Relaxed structures from a DFT study of Al(N(CH3)2)2(EtCp) adsorbed on Al/Ir-terminated IrAl(110)

They can include metastable forms and reference structures, such as a clean host or a free molecule. Learned potentials proposed many of the starting structures, and made any amorphous part.

A slab (Al57C11H21Ir56N2), relaxed in rev-vdW-DF2 with the first 56 atoms held:
147
Lattice="14.7277 0 0 -4.9092 12.1497 0 0 0 25" pbc="T T F"
Al 3.682 0 6
Al 11.046 0 6
Ir 1.227 0.868 6
Ir 8.591 0.868 6
Al 6.137 1.736 6
Al 13.5 1.736 6
Ir 3.682 2.603 6
Ir 11.046 2.603 6
Al 1.227 3.471 6
Al 8.591 3.471 6
Ir -1.227 4.339 6
Ir 6.137 4.339 6
Al 3.682 5.207 6
Al 11.046 5.207 6
Ir 1.227 6.075 6
Ir 8.591 6.075 6
Al -1.227 6.943 6
Al 6.137 6.943 6
Ir 3.682 7.811 6
Ir 11.046 7.811 6
Al 1.227 8.678 6
Al 8.591 8.678 6
Ir -1.227 9.546 6
Ir 6.137 9.546 6
Al -3.682 10.414 6
Al 3.682 10.414 6
Ir 1.227 11.282 6
Ir 8.591 11.282 6
Al 0 0 8.126
Al 7.364 0 8.126
Ir 4.909 0.868 8.126
Ir 12.273 0.868 8.126
Al 2.455 1.736 8.126
Al 9.819 1.736 8.126
Ir 0 2.603 8.126
Ir 7.364 2.603 8.126
Al 4.909 3.471 8.126
Al 12.273 3.471 8.126
Ir 2.455 4.339 8.126
Ir 9.819 4.339 8.126
Al 0 5.207 8.126
Al 7.364 5.207 8.126
Ir -2.455 6.075 8.126
Ir 4.909 6.075 8.126
Al 2.455 6.943 8.126
Al 9.819 6.943 8.126
Ir 0 7.811 8.126
Ir 7.364 7.811 8.126
Al -2.455 8.678 8.126
Al 4.909 8.678 8.126
Ir 2.455 9.546 8.126
Ir 9.819 9.546 8.126
Al 0 10.414 8.126
Al 7.364 10.414 8.126
Ir -2.455 11.282 8.126
Ir 4.909 11.282 8.126
Ir 1.238 0.872 10.241
Ir 8.59 0.858 10.19
Ir 3.679 2.61 10.192
Ir 11.062 2.563 10.218
Ir -1.195 4.306 10.217
Ir 6.133 4.337 10.189
Ir 1.235 6.074 10.194
Ir 8.583 6.077 10.186
Ir 3.684 7.816 10.19
Ir 11.016 7.847 10.215
Ir 6.136 9.548 10.192
Ir -1.245 9.583 10.215
Ir 1.227 11.29 10.187
Ir 8.584 11.273 10.244
Al 3.687 0.009 10.285
Al 6.139 1.742 10.256
Al 13.494 1.737 10.292
Al 1.237 3.486 10.299
Al 8.581 3.467 10.255
Al 3.687 5.214 10.261
Al 11.042 5.208 10.254
Al -1.223 6.943 10.252
Al 6.128 6.938 10.259
Al 1.235 8.681 10.262
Al 8.582 8.674 10.288
Al -3.68 10.413 10.331
Al 3.681 10.412 10.255
Al 6.125 12.144 10.302
Al 14.708 0.021 12.299
Ir 4.939 0.894 12.274
Ir 7.347 2.604 12.272
Ir 9.788 4.318 12.259
Ir 2.488 4.38 12.29
Ir -2.449 6.085 12.252
Ir 4.907 6.077 12.274
Ir 0.01 7.826 12.262
Ir 7.332 7.781 12.274
Ir 2.478 9.556 12.271
Ir 4.866 11.257 12.29
Al 9.76 1.714 12.424
Al 2.499 1.8 12.404
Ir -0.039 2.588 12.436
Al 12.225 3.547 12.366
Al 0.025 5.256 12.449
Al 9.794 6.875 12.418
Al -2.428 8.648 12.361
Al 0.074 10.422 12.419
Al 7.289 10.391 12.409
Al 7.353 0.009 12.528
Ir 12.287 0.914 12.456
Al 4.932 3.497 12.539
Al 7.337 5.188 12.529
Al 2.473 6.977 12.526
Al 4.892 8.653 12.54
Ir 9.769 9.526 12.475
Ir -2.412 11.317 12.47
C -1.014 2.756 14.408
Al -4.062 10.973 14.444
C 12.934 0.517 14.529
C 0.148 1.896 14.519
C 12.472 1.893 14.483
H 10.794 3.227 14.836
N 9.835 9.313 14.81
N -2.222 11.187 14.814
C 14.426 0.475 14.879
H -1.037 3.749 14.866
H -3.195 8.003 14.884
H -1.564 9.146 14.89
H 9.928 0.751 14.983
H 1.037 2.305 15
H 7.369 11.944 15.015
H 4.192 0.508 15.139
H 2.536 1.141 15.127
H 7.948 8.386 15.148
H 7.9 10.158 15.123
H 9.978 7.23 15.218
H -0.308 10.347 15.216
C 11.326 2.403 15.348
C 3.151 0.292 15.437
C 10.56 8.159 15.366
C 8.499 9.298 15.438
C -1.378 10.115 15.368
C 10.327 1.351 15.82
H 14.469 0.414 15.995
H 11.8 2.871 16.234
H 9.472 1.832 16.316
H 3.105 0.202 16.539
H 10.785 0.65 16.534
H 10.711 8.292 16.454
H 8.602 9.319 16.54
H -1.551 10.021 16.457

A slab (Al57C11H21Ir56N2), relaxed in rev-vdW-DF2 with the first 56 atoms held:
147
Lattice="14.7277 0 0 -4.9092 12.1497 0 0 0 25" pbc="T T F"
Al 3.682 0 6
Al 11.046 0 6
Ir 1.227 0.868 6
Ir 8.591 0.868 6
Al 6.137 1.736 6
Al 13.5 1.736 6
Ir 3.682 2.603 6
Ir 11.046 2.603 6
Al 1.227 3.471 6
Al 8.591 3.471 6
Ir -1.227 4.339 6
Ir 6.137 4.339 6
Al 3.682 5.207 6
Al 11.046 5.207 6
Ir 1.227 6.075 6
Ir 8.591 6.075 6
Al -1.227 6.943 6
Al 6.137 6.943 6
Ir 3.682 7.811 6
Ir 11.046 7.811 6
Al 1.227 8.678 6
Al 8.591 8.678 6
Ir -1.227 9.546 6
Ir 6.137 9.546 6
Al -3.682 10.414 6
Al 3.682 10.414 6
Ir 1.227 11.282 6
Ir 8.591 11.282 6
Al 0 0 8.126
Al 7.364 0 8.126
Ir 4.909 0.868 8.126
Ir 12.273 0.868 8.126
Al 2.455 1.736 8.126
Al 9.819 1.736 8.126
Ir 0 2.603 8.126
Ir 7.364 2.603 8.126
Al 4.909 3.471 8.126
Al 12.273 3.471 8.126
Ir 2.455 4.339 8.126
Ir 9.819 4.339 8.126
Al 0 5.207 8.126
Al 7.364 5.207 8.126
Ir -2.455 6.075 8.126
Ir 4.909 6.075 8.126
Al 2.455 6.943 8.126
Al 9.819 6.943 8.126
Ir 0 7.811 8.126
Ir 7.364 7.811 8.126
Al -2.455 8.678 8.126
Al 4.909 8.678 8.126
Ir 2.455 9.546 8.126
Ir 9.819 9.546 8.126
Al 0 10.414 8.126
Al 7.364 10.414 8.126
Ir -2.455 11.282 8.126
Ir 4.909 11.282 8.126
Ir 1.234 0.863 10.193
Ir 8.583 0.873 10.192
Ir 3.685 2.606 10.192
Ir 11.018 2.634 10.206
Ir 6.136 4.34 10.194
Ir -1.24 4.372 10.211
Ir 1.226 6.083 10.192
Ir 3.681 7.803 10.191
Ir 11.061 7.788 10.238
Ir -1.227 9.545 10.2
Ir 6.149 9.518 10.205
Al -3.668 10.419 10.25
Ir 1.226 11.28 10.191
Ir 8.609 11.268 10.185
Al 3.686 0.003 10.27
Al 11.047 0 10.25
Al 6.133 1.734 10.261
Al 13.504 1.727 10.254
Al 1.232 3.468 10.259
Al 8.582 3.466 10.293
Al 3.677 5.202 10.259
Al 11.048 5.214 10.296
Ir 8.59 6.077 10.255
Al 6.135 6.941 10.3
Al -1.221 6.952 10.29
Al 1.229 8.682 10.259
Al 8.586 8.672 10.307
Al 3.677 10.412 10.261
Ir 4.918 0.872 12.272
Ir 12.263 0.87 12.254
Ir 0.018 2.594 12.262
Ir 7.332 2.578 12.286
Ir 2.459 4.333 12.272
Ir 4.871 6.049 12.28
Ir 0.023 7.839 12.282
Ir 2.439 9.545 12.271
Ir 9.819 9.559 12.326
Ir -2.459 11.29 12.271
Ir 4.902 11.275 12.255
Al 9.793 1.697 12.45
Al 12.318 3.406 12.368
Ir 9.871 4.346 12.408
Al 0.047 5.21 12.419
Al 7.324 5.186 12.399
Ir 12.283 6.04 12.423
Ir 7.321 7.847 12.437
Al 4.855 8.676 12.434
Al 7.379 10.469 12.397
Al 14.714 0.002 12.519
Al 2.468 1.738 12.514
Al 4.886 3.452 12.535
Al 2.451 6.941 12.516
Al 9.808 6.959 12.484
Al -2.456 8.699 12.458
Al 0.004 10.439 12.517
Al 2.445 12.128 12.524
C 10.864 4.243 14.401
C 9.693 5.096 14.451
C 12.098 5.114 14.479
C 11.626 6.486 14.487
Al 9.288 8.549 14.538
C 10.125 6.537 14.69
N 7.389 8.114 14.688
H 10.878 3.26 14.882
H -0.941 3.797 14.852
H 7.048 10.227 14.868
H 8.8 4.72 14.952
H -0.093 6.281 14.959
H -2.5 7.263 14.967
H 5.581 9.228 15.036
H 7.408 6.023 15.082
H -3.632 10.825 15.124
H 5.807 6.777 15.185
C -1.481 4.625 15.349
C 6.664 9.269 15.256
C 6.88 6.926 15.399
C -0.496 5.698 15.806
H 9.931 6.761 15.762
N 9.911 9.35 16.053
C -3.989 10.537 16.125
H 12.779 4.167 16.243
H 0.357 5.237 16.323
H 6.793 9.286 16.354
H -0.97 6.412 16.495
H 7.004 7.048 16.492
H -4.536 11.404 16.554
H -3.098 10.37 16.765
H 8.886 8.001 17.325
C 9.483 8.927 17.37
H 8.861 9.693 17.882
H 10.349 8.727 18.037

A slab (Al57C11H21Ir56N2), relaxed in rev-vdW-DF2 with the first 56 atoms held:
147
Lattice="14.7277 0 0 -4.9092 12.1497 0 0 0 25" pbc="T T F"
Al 3.682 0 6
Al 11.046 0 6
Ir 1.227 0.868 6
Ir 8.591 0.868 6
Al 6.137 1.736 6
Al 13.5 1.736 6
Ir 3.682 2.603 6
Ir 11.046 2.603 6
Al 1.227 3.471 6
Al 8.591 3.471 6
Ir -1.227 4.339 6
Ir 6.137 4.339 6
Al 3.682 5.207 6
Al 11.046 5.207 6
Ir 1.227 6.075 6
Ir 8.591 6.075 6
Al -1.227 6.943 6
Al 6.137 6.943 6
Ir 3.682 7.811 6
Ir 11.046 7.811 6
Al 1.227 8.678 6
Al 8.591 8.678 6
Ir -1.227 9.546 6
Ir 6.137 9.546 6
Al -3.682 10.414 6
Al 3.682 10.414 6
Ir 1.227 11.282 6
Ir 8.591 11.282 6
Al 0 0 8.126
Al 7.364 0 8.126
Ir 4.909 0.868 8.126
Ir 12.273 0.868 8.126
Al 2.455 1.736 8.126
Al 9.819 1.736 8.126
Ir 0 2.603 8.126
Ir 7.364 2.603 8.126
Al 4.909 3.471 8.126
Al 12.273 3.471 8.126
Ir 2.455 4.339 8.126
Ir 9.819 4.339 8.126
Al 0 5.207 8.126
Al 7.364 5.207 8.126
Ir -2.455 6.075 8.126
Ir 4.909 6.075 8.126
Al 2.455 6.943 8.126
Al 9.819 6.943 8.126
Ir 0 7.811 8.126
Ir 7.364 7.811 8.126
Al -2.455 8.678 8.126
Al 4.909 8.678 8.126
Ir 2.455 9.546 8.126
Ir 9.819 9.546 8.126
Al 0 10.414 8.126
Al 7.364 10.414 8.126
Ir -2.455 11.282 8.126
Ir 4.909 11.282 8.126
Ir 8.606 0.843 10.231
Ir 1.226 0.877 10.195
Al 6.129 1.724 10.245
Ir 3.683 2.598 10.195
Ir -1.225 4.339 10.196
Ir 6.135 4.322 10.188
Ir 8.615 6.045 10.205
Ir 1.226 6.073 10.191
Ir 3.674 7.811 10.191
Ir 11.056 7.806 10.189
Ir -1.228 9.552 10.191
Ir 6.108 9.575 10.21
Ir 1.229 11.277 10.198
Ir 8.575 11.32 10.213
Al 3.684 0.002 10.27
Al 11.047 0.005 10.293
Al 13.505 1.743 10.3
Ir 11.047 2.608 10.254
Al 1.232 3.475 10.262
Al 8.596 3.472 10.306
Al 3.679 5.202 10.261
Al 11.051 5.21 10.302
Al -1.219 6.949 10.264
Al 6.132 6.939 10.251
Al 1.221 8.674 10.262
Al 8.596 8.675 10.253
Al -3.676 10.417 10.254
Al 3.67 10.403 10.288
Ir 7.358 7.797 12.246
Ir 4.923 0.882 12.275
Ir 0.035 2.629 12.288
Ir 7.35 2.598 12.324
Ir 2.456 4.334 12.271
Ir -2.415 6.108 12.284
Ir 4.886 6.066 12.266
Ir 0.004 7.818 12.277
Ir 2.422 9.521 12.281
Ir 9.845 9.562 12.26
Ir -2.449 11.281 12.269
Al 0.041 0.019 12.429
Ir 12.247 0.817 12.434
Al 9.809 1.746 12.441
Al 12.312 3.503 12.409
Ir 9.812 4.375 12.441
Al 7.302 5.202 12.383
Al 9.838 6.991 12.43
Al 4.886 8.634 12.441
Al 7.409 10.341 12.367
Ir 4.936 11.28 12.403
Al 2.484 1.738 12.509
Al 4.901 3.474 12.535
Al 0.029 5.234 12.533
Al 2.434 6.923 12.527
Al -2.432 8.696 12.529
Al -0.015 10.415 12.516
Al 2.434 12.141 12.451
C 5.868 11.128 14.401
C 11.534 1.225 14.476
Al 8.529 2.775 14.534
C 4.697 11.98 14.474
C 7.099 12.003 14.475
C 10.028 1.268 14.736
N 9.529 4.433 14.681
H 7.728 5.603 14.781
H 5.894 10.139 14.868
H 8.786 10.695 14.875
H 3.781 11.602 14.934
H -0.187 1.028 14.979
H 12.158 1.967 14.974
H 11.479 3.677 15.089
H 9.216 6.507 15.12
H 11.308 5.427 15.296
C 8.72 5.526 15.252
C 10.798 4.458 15.435
C 8.24 11.525 15.364
H 5.301 2.742 15.498
H 6.22 4.264 15.552
C 14.131 0.448 15.824
H 9.92 1.473 15.829
H 6.476 0.583 15.992
N 7.377 2.527 15.963
C 6.131 3.274 16.02
H 8.57 5.35 16.333
H 7.762 11.071 16.255
H -4.657 12.139 16.35
H 13.655 1.165 16.51
H 10.6 4.311 16.515
C 7.179 1.225 16.574
H 8.126 0.679 16.691
H 5.811 3.418 17.07
H 6.739 1.338 17.583
